Al4As2S3 (P-6m2)

This crystal was modelled from Al4P2S3 (P-6m2; itself a randomly generated crystal) by replacing P by As.

How was it computed?
The geometry is from PBE (our DFT code, 420 eV cutoff) under symmetry constraints. Values from the machine-learned potential PET-OMAD-S and PBE+D3 (VASP) follow a separate relaxation.

Computing times, on virtual CPUs of a shared Intel Xeon (Granite Rapids) server
Method | k-points | One run
PBE (our DFT code) | 5×5×10 | 41 s on 1 CPU
PBE+D3 (VASP) | 5×5×10 | not given
PET-OMAD-S | n/a | under 1 s on 1 CPU
One run is the wall time to compute the 9-atom cell from scratch, at fixed geometry with those k-points, plus any analysis of its bands, orbitals and charges, which differs between methods.

A machine-learned potential finds that this structure, once disturbed, distorts and gains at least 164 meV per atom. The density of states is a broadened average over interpolated bands, and can be 20% or more from the value at the Fermi level itself. The orbitals' densities at the program's own Fermi level add up to more than the PBE density of states. Two such values in three are over 10% too low, and some by half. The formation energy's elemental references include the S8 molecule.

Where are the atoms?
The crystal is hexagonal (P-6m2). Its primitive cell in fractional coordinates:
a, b, c = 7.681, 7.681, 3.546 Å; α, β, γ = 90°, 90°, 120°
Al 0.8535 0.1465 0.5
Al 0.3333 0.6667 0
Al 0.2929 0.1465 0.5
Al 0.8535 0.7071 0.5
As 0 0 0
As 0.6667 0.3333 0.5
S 0.5943 0.7972 0.5
S 0.2028 0.4057 0.5
S 0.2028 0.7972 0.5

What does the calculation predict?
Property | PBE | PET-OMAD-S | PBE+D3
Formation energy (eV/atom) | −0.453 | −0.499 | −0.504
Volume per atom (Å³) | 20.13 | 19.53 | 19.65
Bulk modulus (GPa) | 69 | 78 | n/a
Density of states within 0.4 eV of E_F (states/eV per atom) | 0.21 | n/a | 0.21
Shear modulus (GPa) | 12 | 16 | n/a

It has no band gap in PBE, and the states at the Fermi level are mainly As p, Al s and Al p.

What is known of its stability?
At 0 K, PBE finds it unstable, with imaginary vibration at the zone centre (down to 45i cm⁻¹).